Relaxed crystal structures

Fe5Co2Si (Fm-3m), relaxed in r2SCAN:
{"group": "Fm-3m", "cell": {"a": 11.315}, "sites": [["Si", "4a", 0, 0, 0], ["Si", "4b", 0.5, 0.5, 0.5], ["Si", "8c", 0.25, 0.25, 0.25], ["Fe", "24d", 0, 0.25, 0.25], ["Fe", "24e", 0.2497, 0, 0], ["Co", "32f", 0.1249, 0.1249, 0.1249], ["Fe", "32f", 0.3757, 0.3757, 0.3757]]}

Fe9Co17Si6 (Fm-3m), relaxed in r2SCAN:
{"group": "Fm-3m", "cell": {"a": 11.219}, "sites": [["Co", "4a", 0, 0, 0], ["Fe", "4b", 0.5, 0.5, 0.5], ["Fe", "8c", 0.25, 0.25, 0.25], ["Si", "24d", 0, 0.25, 0.25], ["Fe", "24e", 0.2467, 0, 0], ["Co", "32f", 0.1267, 0.1267, 0.1267], ["Co", "32f", 0.3748, 0.3748, 0.3748]]}

Fe9Co16Si7 (Fm-3m), relaxed in r2SCAN:
{"group": "Fm-3m", "cell": {"a": 11.222}, "sites": [["Si", "4a", 0, 0, 0], ["Fe", "4b", 0.5, 0.5, 0.5], ["Fe", "8c", 0.25, 0.25, 0.25], ["Si", "24d", 0, 0.25, 0.25], ["Fe", "24e", 0.2494, 0, 0], ["Co", "32f", 0.125, 0.125, 0.125], ["Co", "32f", 0.3745, 0.3745, 0.3745]]}

Fe9Co4Si3 (Fm-3m), relaxed in r2SCAN:
{"group": "Fm-3m", "cell": {"a": 11.241}, "sites": [["Fe", "4a", 0, 0, 0], ["Fe", "4b", 0.5, 0.5, 0.5], ["Fe", "8c", 0.25, 0.25, 0.25], ["Si", "24d", 0, 0.25, 0.25], ["Fe", "24e", 0.2496, 0, 0], ["Co", "32f", 0.1251, 0.1251, 0.1251], ["Fe", "32f", 0.3753, 0.3753, 0.3753]]}

Fe9Co4Si3 (P-43m), relaxed in r2SCAN:
{"group": "P-43m", "cell": {"a": 5.593}, "sites": [["Fe", "1a", 0, 0, 0], ["Fe", "1b", 0.5, 0.5, 0.5], ["Si", "3c", 0, 0.5, 0.5], ["Fe", "3d", 0.5, 0, 0], ["Co", "4e", 0.2516, 0.2516, 0.2516], ["Fe", "4e", 0.7501, 0.7501, 0.7501]]}

Fe9Co4Si3 (R-3m), relaxed in r2SCAN:
{"group": "R-3m", "cell": {"a": 3.96, "c": 39.084}, "sites": [["Si", "3a", 0, 0, 0], ["Co", "6c", 0, 0, 0.0607], ["Fe", "6c", 0, 0, 0.1232], ["Fe", "6c", 0, 0, 0.1872], ["Si", "6c", 0, 0, 0.2506], ["Co", "6c", 0, 0, 0.3128], ["Fe", "6c", 0, 0, 0.3749], ["Fe", "6c", 0, 0, 0.4365], ["Fe", "3b", 0, 0, 0.5]]}
